Relaxed structures from a DFT study of F on C's site next to P on C's site in SiC (P63mc); 4H polytype, on the C site with 4 Si at 1.89 Å

They can include metastable forms, forms that only their symmetry keeps from distorting, and reference structures, such as a clean host or a free molecule. Many lattices were held, and may come from another functional. Learned potentials proposed many of the starting structures, and made any amorphous part.

A supercell with the defect (78 C, 1 F, 1 P and 80 Si atoms, charge +2), relaxed in r2SCAN:
160
Lattice="-6.1558 10.6622 0 7.6948 -2.6655 -10.0772 -12.3116 -5.3311 0" pbc="T T T"
Si -3.055 -5.334 -10.064
Si 0.012 -5.332 -10.066
Si -4.604 -2.664 -10.069
Si 1.557 -2.673 -10.072
Si -6.165 0.007 -10.057
Si 3.087 -0.003 -10.075
Si 6.147 -0.002 -10.073
Si -7.694 2.67 -10.07
Si -4.606 2.676 -10.074
Si -1.527 2.666 -10.059
Si 4.6 2.664 -10.055
Si -1.495 -2.681 -10.022
Si -3.048 0.009 -10.03
Si 0.037 -0.012 -10.04
C -6.168 -5.318 -8.198
C -3.062 -5.325 -8.191
C -7.702 -2.658 -8.179
C -4.613 -2.663 -8.186
C -1.524 -2.672 -8.153
C 1.539 -2.668 -8.186
C 4.595 -2.655 -8.224
C -9.226 0.011 -8.195
C -6.147 0.01 -8.182
C -3.079 0.01 -8.162
C 0.011 -0.006 -8.165
C 3.077 0.003 -8.188
C -10.773 2.679 -8.203
C -7.693 2.667 -8.179
C -4.614 2.659 -8.19
C -1.538 2.662 -8.18
C 1.54 2.66 -8.197
C -6.152 5.328 -8.181
C -3.082 5.329 -8.199
C 0 5.322 -8.209
Si -0.033 7.118 -7.66
Si -4.619 -6.179 -7.613
Si -6.16 -3.541 -7.561
Si -7.691 -0.881 -7.556
Si 4.609 -0.883 -7.573
Si -9.232 1.782 -7.577
Si 0.003 1.776 -7.552
Si 3.075 1.777 -7.556
Si -4.617 4.44 -7.558
Si -1.555 4.434 -7.588
Si 1.558 4.433 -7.598
Si -3.086 7.105 -7.574
Si -3.073 -3.556 -7.546
Si 0.009 -3.561 -7.54
Si -4.612 -0.889 -7.547
Si -1.532 -0.89 -7.54
Si 1.545 -0.893 -7.547
Si -6.151 1.78 -7.547
Si -3.076 1.781 -7.541
Si -7.689 4.443 -7.55
C -12.368 1.804 -5.783
C -7.709 -6.209 -5.675
C -9.236 -3.546 -5.663
C -6.165 -3.536 -5.669
C -10.744 -0.892 -5.705
C -7.693 -0.869 -5.664
C -4.609 -0.897 -5.659
C -1.538 -0.897 -5.652
C 1.537 -0.889 -5.656
C -6.155 1.775 -5.656
C -3.072 1.778 -5.652
C 0.003 1.779 -5.658
C -7.696 4.435 -5.657
C -4.616 4.439 -5.662
C -1.555 4.441 -5.69
C -10.793 4.491 -5.728
C -6.159 7.099 -5.653
C -3.098 7.108 -5.675
C -3.083 -3.575 -5.65
C -9.266 1.804 -5.627
Si -10.845 2.715 -5.371
Si 0.009 5.346 -5.298
Si -6.185 -5.301 -5.066
Si -1.59 8.015 -5.079
Si -7.701 -2.65 -5.041
Si -4.614 -2.673 -5.035
Si -1.545 -2.68 -5.035
Si -9.225 0.007 -5.031
Si -6.138 -0.004 -5.038
Si -3.071 -0.005 -5.035
Si -0.002 -0.004 -5.036
Si 3.065 0.012 -5.042
Si -7.679 2.673 -5.022
Si -4.608 2.665 -5.032
Si -1.531 2.666 -5.041
Si 1.54 2.664 -5.044
Si -9.237 5.305 -5.036
Si -6.155 5.325 -5.035
Si -3.087 5.339 -5.047
Si -4.634 7.997 -5.039
F -11.371 2.995 -3.654
C -9.248 -5.313 -3.153
C -7.69 -2.651 -3.152
C -6.087 -0.03 -3.154
C -3.06 -0.016 -3.15
C -13.954 2.721 -3.167
C -3.11 5.339 -3.151
C -12.354 5.378 -3.163
C -10.743 -2.679 -3.149
C -4.607 -2.703 -3.149
C -9.121 -0.016 -3.144
C -0.003 -0.008 -3.148
P -12.169 0.17 -3.141
C -7.606 2.627 -3.141
C -4.581 2.662 -3.147
C -1.528 2.668 -3.147
C -9.283 5.199 -3.14
C -6.168 5.312 -3.148
C -7.717 7.954 -3.149
C -4.651 7.995 -3.15
Si -10.772 -4.453 -2.519
Si -7.726 -4.401 -2.514
Si -9.21 -1.776 -2.499
Si -6.131 -1.798 -2.516
Si -3.079 -1.798 -2.523
Si -7.58 0.853 -2.514
Si -4.58 0.882 -2.52
Si -1.538 0.873 -2.521
Si -6.11 3.544 -2.509
Si -15.472 3.595 -2.517
Si -3.065 3.559 -2.508
Si -12.561 3.698 -2.499
Si -10.774 6.184 -2.509
Si -7.721 6.163 -2.518
Si -4.657 6.22 -2.515
Si -6.185 8.869 -2.521
Si -12.278 -1.92 -2.448
Si -14.033 1.01 -2.438
Si -9.124 3.406 -2.402
Si -10.331 1.124 -2.327
C -12.293 3.54 -0.666
C -10.766 -4.439 -0.626
C -12.3 -1.791 -0.591
C -9.22 -1.775 -0.611
C -6.147 -1.784 -0.624
C -13.867 0.904 -0.585
C -7.672 0.882 -0.616
C -4.611 0.891 -0.632
C -1.537 0.891 -0.629
C -6.139 3.549 -0.62
C -15.392 3.563 -0.625
C -3.071 3.563 -0.62
C -13.848 6.219 -0.62
C -10.764 6.206 -0.621
C -7.696 6.206 -0.63
C -4.621 6.223 -0.622
C -9.233 8.879 -0.632
C -6.159 8.885 -0.628
C -10.718 0.892 -0.526
C -9.193 3.552 -0.548
Si -3.084 0 -0.025
Si 0.004 0.003 -0.02
Si -6.156 5.323 -0.003
Si -10.769 7.991 -0.007
Si -7.697 7.986 -0.023
Si -4.621 8.002 -0.006
